Relaxed structures from a DFT study of a free-standing 2.96 nm thick (101) film of MoSi2 (I4/mmm); 30 atomic layers, both faces Si-terminated and cut 0.99 Å above the next Mo layer

They can include metastable forms, forms that only their symmetry keeps from distorting, and reference structures, such as a clean host or a free molecule. Many lattices were held, and may come from another functional.

A film (10 Mo and 20 Si atoms), relaxed in PBEsol:
30
Lattice="3.2033 0 0 1.6017 4.2253 0 0 0 43.7" pbc="T T F"
Si 1.602 4.163 7.74
Mo 3.203 2.401 8.645
Si 1.602 0.636 9.533
Si 1.602 3.037 10.514
Mo 3.203 1.234 11.549
Si 3.203 3.66 12.5
Si 1.602 1.832 13.477
Mo 3.203 0.033 14.485
Si 3.203 2.461 15.455
Si 1.602 0.628 16.43
Mo 1.602 3.053 17.43
Si 3.203 1.254 18.409
Si 3.203 3.644 19.384
Mo 1.602 1.843 20.377
Si 3.203 0.044 21.362
Si 3.203 2.433 22.338
Mo 1.602 0.634 23.323
Si 1.602 3.06 24.316
Si 3.203 1.223 25.291
Mo 3.203 3.65 26.27
Si 1.602 1.85 27.27
Si 3.203 0.017 28.245
Mo 3.203 2.445 29.215
Si 1.602 0.646 30.223
Si 1.602 3.043 31.2
Mo 3.203 1.243 32.151
Si 3.203 3.666 33.186
Si 1.602 1.841 34.167
Mo 3.203 0.077 35.055
Si 3.203 2.541 35.96

A film (10 Mo and 20 Si atoms), relaxed in r2SCAN:
30
Lattice="3.2033 0 0 1.6017 4.2253 0 0 0 43.7" pbc="T T F"
Si 1.602 4.173 7.688
Mo 3.203 2.407 8.593
Si 1.602 0.64 9.484
Si 1.602 3.041 10.471
Mo 3.203 1.235 11.509
Si 3.203 3.659 12.468
Si 1.602 1.83 13.448
Mo 3.203 0.03 14.458
Si 3.203 2.457 15.435
Si 1.602 0.624 16.413
Mo 1.602 3.051 17.415
Si 3.203 1.253 18.4
Si 3.203 3.641 19.376
Mo 1.602 1.843 20.372
Si 3.203 0.045 21.362
Si 3.203 2.433 22.338
Mo 1.602 0.635 23.328
Si 1.602 3.062 24.324
Si 3.203 1.225 25.3
Mo 3.203 3.652 26.285
Si 1.602 1.854 27.287
Si 3.203 0.02 28.265
Mo 3.203 2.448 29.242
Si 1.602 0.648 30.252
Si 1.602 3.044 31.232
Mo 3.203 1.242 32.191
Si 3.203 3.662 33.229
Si 1.602 1.837 34.216
Mo 3.203 0.071 35.107
Si 3.203 2.53 36.012
